Relaxed structures: LiAgGa2Te4

A uniaxial stress strained LiAgGa2Te4 along [110]. Positive strain is tensile. The atoms and the rest of the lattice relaxed, so that the only stress is the imposed one.

LiAgGa2Te4 (I-4), relaxed in HSE06 (our DFT code):
{"group": "I-4", "cell": {"a": 6.366, "c": 11.996}, "sites": [["Ag", "2d", 0, 0.5, 0.75], ["Ga", "2b", 0, 0, 0.5], ["Ga", "2c", 0, 0.5, 0.25], ["Li", "2a", 0, 0, 0], ["Te", "8g", 0.2312, 0.2536, 0.3771]]}

LiAgGa2Te4 (I-4), relaxed in vdW-DF3-opt1 (Quantum ESPRESSO):
{"group": "I-4", "cell": {"a": 6.307, "c": 11.999}, "sites": [["Ag", "2d", 0, 0.5, 0.75], ["Ga", "2b", 0, 0, 0.5], ["Ga", "2c", 0, 0.5, 0.25], ["Li", "2a", 0, 0, 0], ["Te", "8g", 0.2373, 0.254, 0.3773]]}

LiAgGa2Te4 (I-4), relaxed in r2SCAN+D4 (our DFT code):
{"group": "I-4", "cell": {"a": 6.328, "c": 11.925}, "sites": [["Ag", "2d", 0, 0.5, 0.75], ["Ga", "2b", 0, 0, 0.5], ["Ga", "2c", 0, 0.5, 0.25], ["Li", "2a", 0, 0, 0], ["Te", "8g", 0.2331, 0.2536, 0.3771]]}

LiAgGa2Te4 (I-4), +1.2% uniaxial strain along [110], relaxed in HSE06 (our DFT code):
{"group": "C2", "cell": {"a": 9.003, "b": 11.909, "c": 6.402, "beta": 134.64}, "sites": [["Ag", "2b", 0, 0.2508, 0.5], ["Ga", "2a", 0, 0.5001, 0], ["Ga", "2b", 0, 0.7503, 0.5], ["Li", "2a", 0, 0.0012, 0], ["Te", "4c", 0.23, 0.6224, 0.4824], ["Te", "4c", 0.2459, 0.8765, 0.9766]]}

LiAgGa2Te4 (I-4), +1.2% uniaxial strain along [110], relaxed in PBEsol (our DFT code):
{"group": "C2", "cell": {"a": 8.88, "b": 11.869, "c": 6.314, "beta": 134.62}, "sites": [["Ag", "2b", 0, 0.2508, 0.5], ["Ga", "2a", 0, 0.5, 0], ["Ga", "2b", 0, 0.7503, 0.5], ["Li", "2a", 0, 0.0015, 0], ["Te", "4c", 0.2354, 0.6229, 0.4864], ["Te", "4c", 0.2472, 0.8758, 0.9837]]}

LiAgGa2Te4 (I-4), +1.2% uniaxial strain along [110], relaxed in r2SCAN (our DFT code):
{"group": "C2", "cell": {"a": 9.0, "b": 11.891, "c": 6.399, "beta": 134.64}, "sites": [["Ag", "2b", 0, 0.2508, 0.5], ["Ga", "2a", 0, 0.5, 0], ["Ga", "2b", 0, 0.7503, 0.5], ["Li", "2a", 0, 0.0013, 0], ["Te", "4c", 0.2306, 0.6227, 0.4823], ["Te", "4c", 0.2467, 0.8761, 0.978]]}

LiAgGa2Te4 (I-4), +1.2% uniaxial strain along [110], relaxed in vdW-DF3-opt1 (Quantum ESPRESSO):
{"group": "C2", "cell": {"a": 8.917, "b": 11.906, "c": 6.34, "beta": 134.62}, "sites": [["Ag", "2b", 0, 0.2509, 0.5], ["Ga", "2a", 0, 0.4999, 0], ["Ga", "2b", 0, 0.7503, 0.5], ["Li", "2a", 0, 0.0015, 0], ["Te", "4c", 0.236, 0.6221, 0.4888], ["Te", "4c", 0.2455, 0.8766, 0.9826]]}

LiAgGa2Te4 (I-4), +1.2% uniaxial strain along [110], relaxed in r2SCAN+D4 (our DFT code):
{"group": "C2", "cell": {"a": 8.95, "b": 11.832, "c": 6.364, "beta": 134.64}, "sites": [["Ag", "2b", 0, 0.2509, 0.5], ["Ga", "2a", 0, 0.5, 0], ["Ga", "2b", 0, 0.7502, 0.5], ["Li", "2a", 0, 0.0014, 0], ["Te", "4c", 0.2319, 0.6223, 0.4843], ["Te", "4c", 0.2458, 0.8764, 0.9785]]}

LiAgGa2Te4 (I-4), +2.4% uniaxial strain along [110], relaxed in HSE06 (our DFT code):
{"group": "C2", "cell": {"a": 9.004, "b": 11.821, "c": 6.439, "beta": 134.28}, "sites": [["Ag", "2b", 0, 0.2514, 0.5], ["Ga", "2a", 0, 0.5002, 0], ["Ga", "2b", 0, 0.7507, 0.5], ["Li", "2a", 0, 0.0024, 0], ["Te", "4c", 0.2288, 0.6218, 0.4801], ["Te", "4c", 0.2454, 0.8759, 0.9757]]}

LiAgGa2Te4 (I-4), +2.4% uniaxial strain along [110], relaxed in PBEsol (our DFT code):
{"group": "C2", "cell": {"a": 8.879, "b": 11.775, "c": 6.348, "beta": 134.24}, "sites": [["Ag", "2b", 0, 0.2514, 0.5], ["Ga", "2a", 0, 0.5, 0], ["Ga", "2b", 0, 0.7507, 0.5], ["Li", "2a", 0, 0.003, 0], ["Te", "4c", 0.2341, 0.6223, 0.484], ["Te", "4c", 0.2468, 0.8752, 0.9831]]}

LiAgGa2Te4 (I-4), +2.4% uniaxial strain along [110], relaxed in r2SCAN (our DFT code):
{"group": "C2", "cell": {"a": 9.003, "b": 11.797, "c": 6.436, "beta": 134.29}, "sites": [["Ag", "2b", 0, 0.2515, 0.5], ["Ga", "2a", 0, 0.5001, 0], ["Ga", "2b", 0, 0.7506, 0.5], ["Li", "2a", 0, 0.0025, 0], ["Te", "4c", 0.2295, 0.6222, 0.48], ["Te", "4c", 0.2462, 0.8755, 0.9771]]}

LiAgGa2Te4 (I-4), +2.4% uniaxial strain along [110], relaxed in vdW-DF3-opt1 (Quantum ESPRESSO):
{"group": "C2", "cell": {"a": 8.918, "b": 11.81, "c": 6.375, "beta": 134.25}, "sites": [["Ag", "2b", 0, 0.2516, 0.5], ["Ga", "2a", 0, 0.5, 0], ["Ga", "2b", 0, 0.7506, 0.5], ["Li", "2a", 0, 0.003, 0], ["Te", "4c", 0.2348, 0.6215, 0.4864], ["Te", "4c", 0.245, 0.8759, 0.9819]]}

LiAgGa2Te4 (I-4), +2.4% uniaxial strain along [110], relaxed in r2SCAN+D4 (our DFT code):
{"group": "C2", "cell": {"a": 8.953, "b": 11.735, "c": 6.4, "beta": 134.28}, "sites": [["Ag", "2b", 0, 0.2517, 0.5], ["Ga", "2a", 0, 0.5001, 0], ["Ga", "2b", 0, 0.7506, 0.5], ["Li", "2a", 0, 0.0027, 0], ["Te", "4c", 0.2308, 0.6217, 0.482], ["Te", "4c", 0.2454, 0.8758, 0.9776]]}

LiAgGa2Te4 (I-4), +3.6% uniaxial strain along [110], relaxed in HSE06 (our DFT code):
{"group": "C2", "cell": {"a": 9.006, "b": 11.73, "c": 6.476, "beta": 133.93}, "sites": [["Ag", "2b", 0, 0.2518, 0.5], ["Ga", "2a", 0, 0.5004, 0], ["Ga", "2b", 0, 0.7511, 0.5], ["Li", "2a", 0, 0.0035, 0], ["Te", "4c", 0.2276, 0.6213, 0.478], ["Te", "4c", 0.245, 0.8753, 0.9747]]}

LiAgGa2Te4 (I-4), +3.6% uniaxial strain along [110], relaxed in PBEsol (our DFT code):
{"group": "C2", "cell": {"a": 8.881, "b": 11.678, "c": 6.383, "beta": 133.88}, "sites": [["Ag", "2b", 0, 0.2519, 0.5], ["Ga", "2a", 0, 0.5, 0], ["Ga", "2b", 0, 0.7512, 0.5], ["Li", "2a", 0, 0.0045, 0], ["Te", "4c", 0.2329, 0.6217, 0.4818], ["Te", "4c", 0.2464, 0.8745, 0.9825]]}

LiAgGa2Te4 (I-4), +3.6% uniaxial strain along [110], relaxed in r2SCAN (our DFT code):
{"group": "C2", "cell": {"a": 9.006, "b": 11.7, "c": 6.474, "beta": 133.94}, "sites": [["Ag", "2b", 0, 0.252, 0.5], ["Ga", "2a", 0, 0.5003, 0], ["Ga", "2b", 0, 0.751, 0.5], ["Li", "2a", 0, 0.0037, 0], ["Te", "4c", 0.2283, 0.6216, 0.4779], ["Te", "4c", 0.2458, 0.8749, 0.9762]]}

LiAgGa2Te4 (I-4), +3.6% uniaxial strain along [110], relaxed in vdW-DF3-opt1 (Quantum ESPRESSO):
{"group": "C2", "cell": {"a": 8.92, "b": 11.709, "c": 6.41, "beta": 133.89}, "sites": [["Ag", "2b", 0, 0.2521, 0.5], ["Ga", "2a", 0, 0.5, 0], ["Ga", "2b", 0, 0.7511, 0.5], ["Li", "2a", 0, 0.0044, 0], ["Te", "4c", 0.2336, 0.6209, 0.4842], ["Te", "4c", 0.2447, 0.8753, 0.9814]]}

LiAgGa2Te4 (I-4), +3.6% uniaxial strain along [110], relaxed in r2SCAN+D4 (our DFT code):
{"group": "C2", "cell": {"a": 8.957, "b": 11.635, "c": 6.438, "beta": 133.94}, "sites": [["Ag", "2b", 0, 0.2522, 0.5], ["Ga", "2a", 0, 0.5002, 0], ["Ga", "2b", 0, 0.751, 0.5], ["Li", "2a", 0, 0.004, 0], ["Te", "4c", 0.2296, 0.6211, 0.4799], ["Te", "4c", 0.2449, 0.8752, 0.9768]]}

LiAgGa2Te4 (I-4), +3.6% uniaxial strain along [110], other dimensions held, relaxed in HSE06 (our DFT code):
{"group": "C2", "cell": {"a": 9.003, "b": 11.996, "c": 6.482, "beta": 133.99}, "sites": [["Ag", "2b", 0, 0.2519, 0.5], ["Ga", "2a", 0, 0.5005, 0], ["Ga", "2b", 0, 0.751, 0.5], ["Li", "2a", 0, 0.0029, 0], ["Te", "4c", 0.2268, 0.622, 0.4763], ["Te", "4c", 0.2457, 0.8749, 0.9741]]}

LiAgGa2Te4 (I-4), +3.6% uniaxial strain along [110], other dimensions held, relaxed in PBEsol (our DFT code):
{"group": "C2", "cell": {"a": 8.882, "b": 11.959, "c": 6.395, "beta": 133.99}, "sites": [["Ag", "2b", 0, 0.2521, 0.5], ["Ga", "2a", 0, 0.5002, 0], ["Ga", "2b", 0, 0.7509, 0.5], ["Li", "2a", 0, 0.0037, 0], ["Te", "4c", 0.2323, 0.6226, 0.4801], ["Te", "4c", 0.2474, 0.874, 0.9821]]}

LiAgGa2Te4 (I-4), +3.6% uniaxial strain along [110], other dimensions held, relaxed in r2SCAN (our DFT code):
{"group": "C2", "cell": {"a": 8.999, "b": 11.982, "c": 6.479, "beta": 133.99}, "sites": [["Ag", "2b", 0, 0.252, 0.5], ["Ga", "2a", 0, 0.5004, 0], ["Ga", "2b", 0, 0.7509, 0.5], ["Li", "2a", 0, 0.0032, 0], ["Te", "4c", 0.2276, 0.6224, 0.4762], ["Te", "4c", 0.2465, 0.8744, 0.9758]]}

LiAgGa2Te4 (I-4), +3.6% uniaxial strain along [110], other dimensions held, relaxed in vdW-DF3-opt1 (Quantum ESPRESSO):
{"group": "C2", "cell": {"a": 8.919, "b": 11.998, "c": 6.421, "beta": 133.99}, "sites": [["Ag", "2b", 0, 0.2524, 0.5], ["Ga", "2a", 0, 0.5001, 0], ["Ga", "2b", 0, 0.7508, 0.5], ["Li", "2a", 0, 0.0037, 0], ["Te", "4c", 0.2332, 0.6217, 0.4827], ["Te", "4c", 0.2455, 0.8747, 0.981]]}

LiAgGa2Te4 (I-4), +3.6% uniaxial strain along [110], other dimensions held, relaxed in r2SCAN+D4 (our DFT code):
{"group": "C2", "cell": {"a": 8.949, "b": 11.924, "c": 6.443, "beta": 133.99}, "sites": [["Ag", "2b", 0, 0.2524, 0.5], ["Ga", "2a", 0, 0.5003, 0], ["Ga", "2b", 0, 0.7508, 0.5], ["Li", "2a", 0, 0.0034, 0], ["Te", "4c", 0.2289, 0.6219, 0.4782], ["Te", "4c", 0.2456, 0.8747, 0.9763]]}
